Relaxed structures: Fm-3m NiSi2(110) on Imma BaAg2(112)

6 cells of NiSi2(110) on 2 of BaAg2(112), with [1-1-2] along [11-1]; the film is strained by −4.4% and −4.8% in the plane and +4.6% along its normal. The learned potential PET-MAD placed the film on the substrate, for up to three pairs of terminations. DFT then relaxed up to 6 Å on each side of the interface, with the rest of the substrate held and the rest of the film rigid, and the same atoms of each slab alone.

The interface (32 Ag, 16 Ba, 42 Ni and 84 Si atoms), relaxed in r2SCAN+rVV10:
174
Lattice="6.2887 0 0 -0.0357 17.7251 0 0 0 38.4" pbc="T T F"
Ba 3.034 6.112 7.032
Ba 6.161 14.975 7.032
Ag 3.455 2.698 7.068
Ag 0.293 11.56 7.068
Ag 5.191 0.56 7.364
Ag 2.029 9.423 7.364
Ag 0.055 5.904 8.716
Ag 3.181 14.766 8.716
Ba 2.114 0.249 8.948
Ba 5.24 9.112 8.948
Ag 2.026 3.889 9.182
Ag 5.153 12.751 9.182
Ag 2.04 7.975 9.769
Ag 5.166 16.838 9.769
Ba 5.173 2.778 9.912
Ba 2.011 11.64 9.912
Ag 3.957 5.946 10.242
Ag 0.795 14.808 10.242
Ag 2.039 2.445 11.611
Ag 5.166 11.308 11.611
Ba 0.896 5.643 11.931
Ba 4.022 14.506 11.931
Ag 3.957 0.396 12.06
Ag 0.795 9.259 12.06
Ag 4.053 4.57 12.687
Ag 0.846 13.531 12.826
Ba 0.74 17.065 12.829
Ba 3.898 8.184 12.986
Ag 2.795 11.514 13.12
Ag 5.941 2.548 13.283
Ag 0.577 7.787 14.492
Ag 4.08 16.731 14.545
Ba 2.773 2.28 14.742
Ag 2.581 5.583 14.85
Ba 0.024 11.207 15.079
Ag 6.023 14.682 15.171
Ag 3.26 10.306 15.483
Ag 5.65 1.13 15.672
Ba 3.024 13.625 16.275
Ba 5.874 4.813 16.588
Ag 5.335 8.554 16.839
Ba 1.668 17.025 17.036
Ba 2.188 7.823 17.147
Ag 4.829 16.503 17.222
Ag 2.775 4.365 17.334
Ag 4.171 1.858 17.939
Ag 6.161 13.805 17.855
Ag 4.04 10.805 18.035
Si 6.133 7.049 19.432
Si 6.111 2.742 19.549
Si 1.823 5.662 19.537
Ni 6.115 9.33 19.533
Si 6.103 11.603 19.483
Si 4.11 12.996 19.527
Si 1.863 14.571 19.505
Ni 4.013 15.255 19.53
Ni 6.118 0.473 19.623
Si 1.988 1.163 19.634
Ni 1.961 3.405 19.636
Si 4.141 4.119 19.598
Ni 3.991 6.36 19.619
Si 3.971 8.614 19.649
Si 1.973 10.027 19.579
Ni 1.956 12.297 19.563
Si 6.176 15.95 19.602
Si 3.92 17.511 19.585
Si 5.13 1.175 21.536
Si 2.97 2.709 21.528
Si 0.942 4.141 21.521
Si 5.022 5.678 21.522
Si 2.994 7.073 21.53
Si 0.827 8.626 21.477
Si 5.118 10.038 21.492
Si 2.939 11.582 21.508
Si 0.94 12.992 21.494
Si 5.022 14.543 21.486
Si 3.013 15.933 21.502
Si 0.819 17.489 21.547
Ni 2.994 0.457 21.643
Ni 5.108 3.421 21.622
Ni 0.854 6.386 21.581
Ni 2.966 9.335 21.631
Ni 5.086 12.29 21.551
Ni 0.879 15.235 21.595
Ni 6.139 0.463 23.542
Si 1.98 1.179 23.536
Si 6.107 2.709 23.528
Ni 1.947 3.427 23.522
Si 4.08 4.137 23.522
Si 1.887 5.673 23.502
Ni 4.021 6.377 23.54
Si 6.152 7.091 23.509
Si 3.985 8.621 23.528
Ni 6.114 9.333 23.514
Si 1.957 10.04 23.529
Si 6.083 11.579 23.498
Ni 1.93 12.285 23.52
Si 4.067 12.987 23.5
Si 1.887 14.526 23.514
Ni 4.024 15.23 23.516
Si 6.152 15.943 23.519
Si 3.975 17.473 23.534
Ni 2.996 0.466 25.484
Si 5.132 1.174 25.485
Si 2.951 2.713 25.485
Ni 5.086 3.42 25.484
Si 0.934 4.129 25.485
Si 5.042 5.668 25.485
Ni 0.887 6.374 25.484
Si 3.024 7.083 25.485
Si 0.843 8.622 25.485
Ni 2.978 9.328 25.484
Si 5.114 10.037 25.485
Si 2.934 11.576 25.485
Ni 5.068 12.282 25.484
Si 0.916 12.991 25.485
Si 5.024 14.53 25.485
Ni 0.87 15.236 25.484
Si 3.006 15.945 25.485
Si 0.825 17.484 25.485
Ni 6.141 0.466 27.434
Si 1.975 1.185 27.43
Si 6.112 2.704 27.43
Ni 1.942 3.421 27.434
Si 4.066 4.139 27.43
Si 1.913 5.658 27.43
Ni 4.033 6.375 27.434
Si 6.156 7.093 27.43
Si 4.003 8.612 27.43
Ni 6.123 9.329 27.434
Si 1.958 10.047 27.43
Si 6.094 11.566 27.43
Ni 1.925 12.283 27.434
Si 4.048 13.001 27.43
Si 1.895 14.52 27.43
Ni 4.015 15.237 27.434
Si 6.138 15.956 27.43
Si 3.986 17.475 27.43
Ni 2.998 0.468 29.297
Ni 5.088 3.422 29.297
Ni 0.889 6.377 29.297
Ni 2.98 9.331 29.297
Ni 5.07 12.285 29.297
Ni 0.872 15.239 29.297
Si 5.123 1.185 29.449
Si 2.963 2.709 29.448
Si 0.925 4.139 29.449
Si 5.054 5.663 29.448
Si 3.015 7.093 29.449
Si 0.855 8.617 29.448
Si 5.106 10.047 29.449
Si 2.946 11.571 29.448
Si 0.907 13.001 29.449
Si 5.036 14.526 29.448
Si 2.998 15.955 29.449
Si 0.838 17.48 29.448
Ni 6.145 0.473 31.308
Ni 1.947 3.427 31.308
Ni 4.037 6.381 31.308
Ni 6.128 9.335 31.308
Ni 1.929 12.29 31.308
Ni 4.019 15.244 31.308
Si 2.03 1.153 31.416
Si 6.061 2.747 31.42
Si 4.12 4.107 31.416
Si 1.862 5.701 31.42
Si 6.211 7.061 31.416
Si 3.953 8.655 31.42
Si 2.012 10.015 31.416
Si 6.043 11.61 31.42
Si 4.103 12.969 31.416
Si 1.845 14.564 31.42
Si 6.193 15.924 31.416
Si 3.935 17.518 31.42

The strained slab of Fm-3m NiSi2(110) alone (42 Ni and 84 Si atoms), relaxed in r2SCAN+rVV10:
126
Lattice="6.2887 0 0 -0.0357 17.7251 0 0 0 25.6" pbc="T T F"
Ni 6.134 0.479 6.931
Si 2.026 1.157 6.856
Si 6.044 2.755 6.856
Ni 1.936 3.433 6.931
Si 4.116 4.111 6.857
Si 1.845 5.709 6.856
Ni 4.026 6.387 6.931
Si 6.206 7.065 6.857
Si 3.936 8.664 6.856
Ni 6.116 9.342 6.931
Si 2.008 10.019 6.857
Si 6.026 11.618 6.856
Ni 1.918 12.296 6.931
Si 4.098 12.973 6.856
Si 1.827 14.572 6.856
Ni 4.008 15.25 6.931
Si 6.189 15.927 6.856
Si 3.918 17.526 6.856
Si 5.121 1.187 8.816
Si 2.948 2.723 8.816
Si 0.923 4.141 8.816
Si 5.038 5.678 8.816
Si 3.013 7.096 8.816
Si 0.839 8.632 8.815
Si 5.103 10.05 8.816
Si 2.93 11.586 8.815
Si 0.905 13.004 8.816
Si 5.02 14.54 8.815
Si 2.995 15.958 8.816
Si 0.822 17.494 8.816
Ni 2.989 0.478 8.944
Ni 5.08 3.432 8.944
Ni 0.881 6.387 8.944
Ni 2.971 9.341 8.944
Ni 5.062 12.295 8.944
Ni 0.863 15.249 8.944
Ni 6.133 0.477 10.839
Si 1.974 1.188 10.842
Si 6.094 2.72 10.842
Ni 1.934 3.431 10.839
Si 4.064 4.143 10.842
Si 1.895 5.674 10.842
Ni 4.025 6.386 10.839
Si 6.154 7.097 10.842
Si 3.986 8.629 10.842
Ni 6.115 9.34 10.839
Si 1.956 10.051 10.842
Si 6.076 11.583 10.842
Ni 1.917 12.294 10.839
Si 4.046 13.005 10.842
Si 1.877 14.537 10.842
Ni 4.007 15.248 10.839
Si 6.136 15.959 10.842
Si 3.968 17.491 10.842
Ni 2.987 0.475 12.8
Si 5.123 1.184 12.8
Si 2.943 2.723 12.8
Ni 5.077 3.429 12.8
Si 0.925 4.138 12.8
Si 5.033 5.677 12.8
Ni 0.879 6.383 12.8
Si 3.015 7.092 12.8
Si 0.834 8.631 12.8
Ni 2.969 9.338 12.8
Si 5.106 10.046 12.8
Si 2.925 11.585 12.8
Ni 5.059 12.292 12.8
Si 0.907 13.001 12.8
Si 5.015 14.54 12.8
Ni 0.861 15.246 12.8
Si 2.997 15.955 12.8
Si 0.817 17.494 12.8
Ni 6.132 0.476 14.749
Si 1.967 1.194 14.746
Si 6.103 2.713 14.745
Ni 1.934 3.43 14.749
Si 4.057 4.148 14.746
Si 1.904 5.667 14.745
Ni 4.024 6.384 14.749
Si 6.147 7.102 14.746
Si 3.995 8.621 14.745
Ni 6.114 9.338 14.749
Si 1.949 10.057 14.746
Si 6.085 11.576 14.745
Ni 1.916 12.293 14.749
Si 4.039 13.011 14.746
Si 1.887 14.53 14.745
Ni 4.006 15.247 14.749
Si 6.129 15.965 14.746
Si 3.977 17.484 14.745
Ni 2.989 0.478 16.612
Ni 5.079 3.432 16.612
Ni 0.881 6.386 16.612
Ni 2.971 9.34 16.612
Ni 5.061 12.294 16.612
Ni 0.863 15.249 16.612
Si 5.115 1.194 16.765
Si 2.955 2.718 16.763
Si 0.916 4.148 16.765
Si 5.045 5.672 16.763
Si 3.006 7.102 16.765
Si 0.847 8.627 16.763
Si 5.097 10.057 16.765
Si 2.937 11.581 16.763
Si 0.898 13.011 16.765
Si 5.027 14.535 16.763
Si 2.989 15.965 16.765
Si 0.829 17.489 16.763
Ni 6.137 0.482 18.623
Ni 1.938 3.437 18.623
Ni 4.028 6.391 18.623
Ni 6.119 9.345 18.623
Ni 1.92 12.299 18.623
Ni 4.011 15.253 18.623
Si 2.021 1.162 18.731
Si 6.052 2.757 18.735
Si 4.112 4.116 18.731
Si 1.854 5.711 18.735
Si 6.202 7.07 18.731
Si 3.944 8.665 18.735
Si 2.003 10.025 18.731
Si 6.034 11.619 18.735
Si 4.094 12.979 18.731
Si 1.836 14.573 18.735
Si 6.184 15.933 18.731
Si 3.926 17.527 18.735

The interface (32 Ag, 16 Ba, 42 Ni and 84 Si atoms), relaxed in r2SCAN+rVV10:
174
Lattice="6.2887 0 0 -0.0357 17.7251 0 0 0 38.4" pbc="T T F"
Ag 0.224 5.941 7.231
Ag 3.351 14.803 7.231
Ba 2.061 0.15 7.386
Ba 5.188 9.012 7.386
Ag 2.094 3.941 7.628
Ag 5.221 12.804 7.628
Ag 2.046 7.981 8.22
Ag 5.173 16.843 8.22
Ba 5.181 2.791 8.307
Ba 2.018 11.653 8.307
Ag 3.99 5.965 8.544
Ag 0.828 14.827 8.544
Ag 2.047 2.423 9.977
Ag 5.174 11.286 9.977
Ag 3.968 0.407 10.427
Ba 0.909 5.635 10.352
Ag 0.806 9.27 10.427
Ba 4.036 14.498 10.352
Ag 4.003 4.549 11.087
Ag 0.841 13.411 11.087
Ba 3.912 8.167 11.281
Ba 0.75 17.03 11.281
Ag 5.927 2.486 11.576
Ag 2.765 11.349 11.576
Ag 0.847 7.892 13.017
Ag 3.927 16.76 12.981
Ba 2.862 2.232 13.194
Ba 5.96 11.056 13.228
Ag 5.871 14.683 13.381
Ag 2.782 5.815 13.477
Ag 5.85 1.055 14.049
Ag 2.69 9.923 14.124
Ba 2.701 13.526 14.123
Ba 5.891 4.675 14.209
Ag 4.691 7.824 14.52
Ag 1.506 16.576 14.523
Ag 5.989 13.306 15.85
Ag 2.735 4.441 15.998
Ba 4.787 16.437 16.355
Ag 4.771 2.554 16.535
Ba 1.682 7.588 16.515
Ba 1.628 1.291 16.612
Ag 1.616 11.379 16.617
Ba 4.726 10.176 16.841
Ag 4.746 6.345 16.884
Ag 1.581 15.205 17.016
Ag 3.617 13.314 17.241
Ag 0.408 4.375 17.709
Si 4.493 3.504 19.234
Si 2.378 5.139 19.307
Si 4.474 8.047 19.298
Si 2.498 9.451 19.315
Si 0.359 11.043 19.308
Ni 2.514 11.732 19.335
Si 0.332 15.383 19.282
Si 0.172 2.159 19.351
Ni 2.348 2.864 19.424
Ni 4.535 5.776 19.399
Si 0.397 6.53 19.411
Si 4.699 12.412 19.383
Si 2.313 14.019 19.352
Ni 0.285 17.641 19.442
Si 2.498 0.578 19.474
Ni 0.334 8.778 19.451
Ni 4.487 14.688 19.454
Si 4.422 16.96 19.465
Si 3.39 2.168 21.329
Si 1.378 3.569 21.331
Si 5.534 5.096 21.312
Si 3.524 6.519 21.3
Si 1.346 8.072 21.346
Si 5.616 9.479 21.333
Si 3.478 11.017 21.272
Si 1.46 12.425 21.255
Si 5.507 13.969 21.328
Si 3.478 15.378 21.341
Si 1.295 16.922 21.328
Si 5.609 0.607 21.357
Ni 5.524 2.851 21.39
Ni 1.393 5.815 21.415
Ni 3.481 8.764 21.39
Ni 5.618 11.724 21.429
Ni 1.34 14.682 21.389
Ni 3.434 17.634 21.474
Si 0.28 2.151 23.31
Ni 2.409 2.866 23.349
Si 4.543 3.573 23.317
Si 2.396 5.109 23.324
Ni 4.528 5.819 23.33
Si 0.369 6.525 23.323
Si 4.487 8.062 23.312
Si 2.464 9.477 23.309
Si 0.306 11.01 23.335
Ni 2.437 11.719 23.309
Si 4.565 12.43 23.318
Si 2.367 13.96 23.311
Ni 4.498 14.674 23.346
Si 0.341 15.382 23.319
Si 4.462 16.915 23.348
Si 2.46 0.626 23.355
Ni 0.33 8.767 23.357
Ni 0.302 17.627 23.351
Si 5.621 0.613 25.292
Si 3.441 2.152 25.292
Ni 5.575 2.859 25.292
Si 1.423 3.567 25.292
Si 5.531 5.106 25.292
Ni 1.377 5.813 25.292
Si 3.513 6.522 25.292
Si 1.333 8.061 25.292
Ni 3.467 8.767 25.292
Si 5.604 9.476 25.292
Si 3.423 11.015 25.292
Ni 5.557 11.721 25.292
Si 1.405 12.43 25.292
Si 5.513 13.969 25.292
Ni 1.359 14.675 25.292
Si 3.495 15.384 25.292
Si 1.315 16.923 25.292
Ni 3.449 17.63 25.292
Si 2.465 0.624 27.237
Si 0.312 2.143 27.237
Ni 2.432 2.859 27.241
Si 4.555 3.578 27.237
Si 2.402 5.097 27.237
Ni 4.522 5.814 27.241
Si 0.356 6.532 27.237
Si 4.493 8.051 27.237
Ni 0.324 8.768 27.241
Si 2.447 9.486 27.237
Si 0.294 11.005 27.237
Ni 2.414 11.722 27.241
Si 4.537 12.44 27.237
Si 2.385 13.959 27.237
Ni 4.504 14.676 27.241
Si 0.339 15.394 27.237
Si 4.475 16.913 27.237
Ni 0.306 17.63 27.241
Ni 5.577 2.861 29.104
Ni 1.379 5.816 29.104
Ni 3.469 8.77 29.104
Ni 5.559 11.724 29.104
Ni 1.361 14.678 29.104
Ni 3.451 17.632 29.104
Si 5.613 0.624 29.257
Si 3.453 2.148 29.255
Si 1.414 3.578 29.257
Si 5.543 5.102 29.255
Si 3.505 6.532 29.257
Si 1.345 8.056 29.255
Si 5.595 9.486 29.257
Si 3.435 11.01 29.255
Si 1.396 12.44 29.257
Si 5.525 13.964 29.255
Si 3.487 15.394 29.257
Si 1.327 16.919 29.255
Ni 2.436 2.866 31.115
Ni 4.527 5.82 31.115
Ni 0.328 8.774 31.115
Ni 2.418 11.729 31.115
Ni 4.509 14.683 31.115
Ni 0.31 17.637 31.115
Si 2.519 0.592 31.223
Si 0.261 2.186 31.227
Si 4.61 3.546 31.223
Si 2.352 5.14 31.227
Si 0.411 6.5 31.223
Si 4.442 8.094 31.227
Si 2.502 9.454 31.223
Si 0.243 11.049 31.227
Si 4.592 12.408 31.223
Si 2.334 14.003 31.227
Si 0.393 15.362 31.223
Si 4.424 16.957 31.227

The interface (32 Ag, 16 Ba, 42 Ni and 84 Si atoms), relaxed in r2SCAN+rVV10:
174
Lattice="6.2887 0 0 -0.0357 17.7251 0 0 0 38.4" pbc="T T F"
Ag 5.155 0.415 6.674
Ag 1.993 9.277 6.674
Ba 2.039 0.198 8.114
Ag 0.211 5.968 8.112
Ba 5.165 9.061 8.114
Ag 3.338 14.831 8.112
Ag 2.101 3.993 8.528
Ag 5.227 12.856 8.528
Ba 5.186 2.781 9.109
Ag 2.029 7.954 9.09
Ba 2.024 11.643 9.109
Ag 5.155 16.816 9.09
Ag 4.001 5.979 9.422
Ag 0.839 14.841 9.422
Ag 2.048 2.415 10.831
Ag 5.175 11.278 10.831
Ba 0.91 5.632 11.236
Ba 4.036 14.494 11.236
Ag 3.969 0.401 11.283
Ag 0.806 9.264 11.283
Ag 4.007 4.547 11.966
Ag 0.845 13.409 11.966
Ba 3.911 8.169 12.137
Ba 0.749 17.032 12.137
Ag 5.916 2.486 12.44
Ag 2.754 11.348 12.44
Ag 0.813 7.843 13.813
Ag 3.969 16.72 13.802
Ba 2.872 2.22 14
Ba 5.854 11.131 14.096
Ag 2.768 5.722 14.328
Ag 5.929 14.621 14.268
Ag 5.86 1.076 14.888
Ag 2.508 9.88 14.852
Ba 5.897 4.618 15.153
Ag 4.658 7.77 15.238
Ag 1.657 16.569 15.417
Ba 2.576 13.444 15.868
Ag 3.088 4.459 16.983
Ba 4.996 16.388 16.99
Ba 1.594 7.357 17.18
Ba 1.782 1.468 17.301
Ag 1.119 10.915 17.321
Ag 4.9 2.305 17.421
Ba 4.265 9.979 17.506
Ag 4.78 6.581 17.709
Ag 5.75 13.105 18.001
Ag 1.845 15.851 18.282
Si 1.752 4.725 19.72
Si 5.947 1.8 19.832
Si 3.943 3.184 19.78
Si 1.769 13.627 19.836
Ni 3.895 5.449 19.924
Si 6.104 6.122 19.893
Si 3.836 7.727 19.933
Si 1.866 9.121 19.912
Ni 1.875 11.38 19.922
Si 4.023 12.088 19.908
Ni 3.918 14.353 19.899
Si 6.088 14.999 19.894
Ni 6.004 8.408 19.995
Si 6.011 10.682 19.994
Si 3.854 16.629 19.982
Ni 6.029 17.253 20.003
Si 1.904 0.242 20.103
Ni 1.811 2.493 20.091
Si 4.929 4.746 21.805
Si 2.906 6.157 21.829
Si 4.923 13.626 21.845
Si 5.053 0.261 21.891
Si 2.852 1.809 21.943
Ni 4.978 2.497 21.906
Si 0.815 3.219 21.924
Ni 0.782 5.452 21.941
Si 0.733 7.697 21.876
Si 5.003 9.121 21.893
Si 2.859 10.666 21.858
Si 0.85 12.075 21.853
Ni 0.781 14.316 21.932
Si 2.919 15.016 21.855
Si 0.736 16.56 21.921
Ni 2.862 8.419 21.975
Ni 4.99 11.385 21.983
Ni 2.89 17.262 22.026
Si 1.891 0.266 23.904
Si 5.998 1.8 23.85
Ni 1.839 2.507 23.928
Si 3.976 3.217 23.852
Si 1.803 4.752 23.856
Ni 3.937 5.454 23.865
Si 6.064 6.166 23.86
Si 3.889 7.695 23.869
Ni 6.019 8.411 23.897
Si 1.862 9.12 23.882
Si 5.993 10.656 23.886
Ni 1.835 11.363 23.877
Si 3.966 12.074 23.884
Si 1.789 13.607 23.866
Ni 3.921 14.314 23.876
Si 6.053 15.025 23.866
Si 3.892 16.552 23.908
Ni 6.017 17.279 23.903
Si 5.037 0.256 25.843
Si 2.856 1.795 25.842
Ni 4.99 2.501 25.842
Si 0.838 3.21 25.843
Si 4.946 4.749 25.842
Ni 0.792 5.455 25.842
Si 2.929 6.164 25.843
Si 0.748 7.703 25.842
Ni 2.882 8.409 25.842
Si 5.019 9.118 25.843
Si 2.838 10.657 25.842
Ni 4.973 11.364 25.842
Si 0.82 12.072 25.843
Si 4.928 13.611 25.842
Ni 0.774 14.318 25.842
Si 2.911 15.027 25.843
Si 0.73 16.566 25.842
Ni 2.865 17.272 25.842
Si 1.88 0.266 27.788
Si 6.016 1.785 27.788
Ni 1.847 2.502 27.792
Si 3.97 3.22 27.788
Si 1.818 4.739 27.788
Ni 3.937 5.456 27.792
Si 6.06 6.175 27.788
Si 3.908 7.693 27.788
Ni 6.028 8.41 27.792
Si 1.862 9.129 27.788
Si 5.998 10.648 27.788
Ni 1.829 11.364 27.792
Si 3.952 12.083 27.788
Si 1.8 13.602 27.788
Ni 3.92 14.319 27.792
Si 6.043 15.037 27.788
Si 3.89 16.556 27.788
Ni 6.01 17.273 27.792
Ni 4.992 2.504 29.654
Ni 0.794 5.458 29.654
Ni 2.884 8.412 29.654
Ni 4.974 11.366 29.654
Ni 0.776 14.32 29.654
Ni 2.866 17.275 29.654
Si 5.028 0.266 29.807
Si 2.868 1.79 29.805
Si 0.83 3.22 29.807
Si 4.958 4.744 29.805
Si 2.92 6.174 29.807
Si 0.76 7.699 29.805
Si 5.01 9.129 29.807
Si 2.85 10.653 29.805
Si 0.812 12.083 29.807
Si 4.94 13.607 29.805
Si 2.902 15.037 29.807
Si 0.742 16.561 29.805
Ni 1.851 2.508 31.665
Ni 3.942 5.463 31.665
Ni 6.032 8.417 31.665
Ni 1.834 11.371 31.665
Ni 3.924 14.325 31.665
Ni 6.014 17.279 31.665
Si 1.935 0.234 31.773
Si 5.965 1.829 31.778
Si 4.025 3.188 31.773
Si 1.767 4.783 31.778
Si 6.115 6.142 31.773
Si 3.857 7.737 31.778
Si 1.917 9.097 31.773
Si 5.947 10.691 31.778
Si 4.007 12.051 31.773
Si 1.749 13.645 31.778
Si 6.097 15.005 31.773
Si 3.839 16.599 31.778
